Relaxed crystal structures

Sc3IrAl3Ge2 (P-62m), relaxed in r2SCAN:
{"group": "P-62m", "cell": {"a": 6.665, "c": 4.074}, "sites": [["Sc", "3f", 0.4139, 0, 0], ["Ir", "1a", 0, 0, 0], ["Al", "3g", 0.7641, 0, 0.5], ["Ge", "2d", "1/3", "2/3", 0.5]]}

Sc2RuIr (Fm-3m), relaxed in r2SCAN:
{"group": "Fm-3m", "cell": {"a": 6.399}, "sites": [["Sc", "8c", 0.25, 0.25, 0.25], ["Ru", "4a", 0, 0, 0], ["Ir", "4b", 0.5, 0.5, 0.5]]}

Sc2OsIr (Fm-3m), relaxed in r2SCAN:
{"group": "Fm-3m", "cell": {"a": 6.408}, "sites": [["Sc", "8c", 0.25, 0.25, 0.25], ["Os", "4a", 0, 0, 0], ["Ir", "4b", 0.5, 0.5, 0.5]]}

Sc3Ir4Al (Pmmm), relaxed in r2SCAN:
{"group": "Pmmm", "cell": {"a": 3.178, "b": 4.454, "c": 8.899}, "sites": [["Sc", "1a", 0, 0, 0], ["Sc", "2r", 0, 0.5, 0.2562], ["Ir", "1f", 0.5, 0.5, 0], ["Ir", "1h", 0.5, 0.5, 0.5], ["Ir", "2s", 0.5, 0, 0.2611], ["Al", "1c", 0, 0, 0.5]]}

Sc2IrGa (P4/mmm), relaxed in r2SCAN:
{"group": "P4/mmm", "cell": {"a": 3.264, "c": 6.613}, "sites": [["Sc", "2g", 0, 0, 0.2389], ["Ir", "1c", 0.5, 0.5, 0], ["Ga", "1d", 0.5, 0.5, 0.5]]}

Sc2IrGa (Pmmm), no spin, relaxed in r2SCAN:
{"group": "Pmmm", "cell": {"a": 3.348, "b": 3.202, "c": 6.575}, "sites": [["Sc", "2q", 0, 0, 0.2384], ["Ir", "1f", 0.5, 0.5, 0], ["Ga", "1h", 0.5, 0.5, 0.5]]}

Sc3MgIr2 (P4/mmm), relaxed in r2SCAN:
{"group": "P4/mmm", "cell": {"a": 3.128, "c": 11.889}, "sites": [["Sc", "1a", 0, 0, 0], ["Sc", "2g", 0, 0, 0.2809], ["Mg", "1d", 0.5, 0.5, 0.5], ["Ir", "2h", 0.5, 0.5, 0.1448]]}

ScIr (Pm-3m), relaxed in revTPSS:
{"group": "Pm-3m", "cell": {"a": 3.196}, "sites": [["Sc", "1a", 0, 0, 0], ["Ir", "1b", 0.5, 0.5, 0.5]]}
